Relaxed surfaces of SSe3Zn4 (I-42m)

Miller indices refer to the conventional cell with roughly a = 5.6 Å, c = 11.2 Å. A slab's termination, or an adsorbate's site, needn't be the most stable one. Unless it was free, the lattice is the bulk crystal's, which may come from another functional.

A (102) slab (6 S, 18 Se and 24 Zn atoms), relaxed in r2SCAN+rVV10:
48
Lattice="5.5744 0 0 0 15.7626 0 0 0 23.9097" pbc="T T F"
Se 2.803 1.927 6.843
Se 2.832 5.94 6.818
Se 2.804 13.805 6.833
S 2.788 9.854 6.958
Zn 1.722 3.948 7.469
Zn 1.726 7.931 7.485
Zn 1.762 11.784 7.516
Zn 1.632 15.745 7.553
Zn 4.131 1.899 8.877
Zn 4.029 5.907 8.93
Zn 4.067 9.864 8.874
Zn 4.109 13.853 8.876
Se 5.483 3.937 9.021
Se 5.486 7.876 9.035
Se 5.49 11.84 9.035
S 5.483 15.752 9.047
Se 2.716 1.969 10.911
S 2.718 5.902 10.915
Se 2.72 9.857 10.947
Se 2.716 13.793 10.933
Zn 1.262 0.006 10.98
Zn 1.35 3.995 11.005
Zn 1.373 7.819 11.016
Zn 1.266 11.819 11.087
Zn 4.053 5.911 12.823
Zn 4.049 1.961 12.93
Zn 4.16 9.911 12.894
Zn 4.137 13.734 12.904
Se 5.503 3.937 12.977
Se 5.507 7.873 12.963
S 5.505 11.828 12.995
Se 5.503 15.76 12.999
S 2.696 1.978 14.863
Se 2.703 5.89 14.875
Se 2.699 9.854 14.875
Se 2.696 13.793 14.889
Zn 1.344 0.069 15.033
Zn 1.322 3.876 15.033
Zn 1.28 7.866 15.036
Zn 1.242 11.823 14.98
Zn 4.419 1.985 16.356
Zn 4.549 5.946 16.394
Zn 4.513 9.799 16.425
Zn 4.509 13.781 16.44
S 0.001 7.876 16.951
Se 0.016 0.041 17.067
Se 0.016 3.924 17.077
Se 0.045 11.789 17.091

A (110) slab (3 S, 9 Se and 12 Zn atoms), relaxed in r2SCAN+rVV10 with the first 8 atoms held:
24
Lattice="6.8248 0 0 -2.2717 6.4356 0 0 0 23.8606" pbc="T T F"
Se 0 0 10.912
Zn 0.069 2.446 10.912
S 2.277 3.218 10.912
Zn 2.269 5.556 10.912
Zn 3.384 2.435 12.816
Se 3.412 0 12.883
Se -1.136 3.218 12.883
Zn -1.165 5.652 12.949
Se 2.371 3.151 6.807
S -2.217 6.397 6.891
Zn 0.303 2.145 7.409
Zn 2.632 5.436 7.409
Zn -1.184 5.666 8.821
Zn 3.338 2.467 8.936
Se 3.391 0.016 8.951
Se 5.667 3.233 8.951
S 6.8 0.018 14.838
Se 2.241 3.243 14.81
Zn -0.053 2.372 14.945
Zn 2.299 5.696 14.945
Zn -0.863 5.439 16.298
Zn 3.714 2.201 16.36
Se -1.056 3.178 17.005
Se 1.205 6.374 17.005

A (001) slab (3 S, 9 Se and 12 Zn atoms), relaxed in r2SCAN+rVV10 with the first 10 atoms held:
24
Lattice="5.5744 0 0 0 5.5744 0 0 0 30.6543" pbc="T T F"
Zn 4.134 1.44 12.541
Zn 1.44 4.134 12.541
Se 0 0 13.898
S 2.787 2.787 13.898
Zn 1.44 1.44 15.254
Zn 4.134 4.134 15.254
Se 2.787 0 16.683
Se 0 2.787 16.683
Zn 4.228 1.347 18.113
Zn 1.347 4.228 18.113
Zn 4.203 1.372 8.114
Se 2.622 2.953 8.197
S 0.129 5.445 8.315
Zn 1.372 1.357 9.662
Zn 4.217 4.202 9.662
Se 2.797 0.002 11.113
Se 5.573 2.778 11.113
S 5.566 0.009 19.472
Se 2.796 2.778 19.464
Zn 1.35 1.352 20.845
Zn 4.222 4.225 20.845
Se 0.186 2.97 22.328
Se 2.605 5.389 22.328
Zn 4.136 1.439 22.48
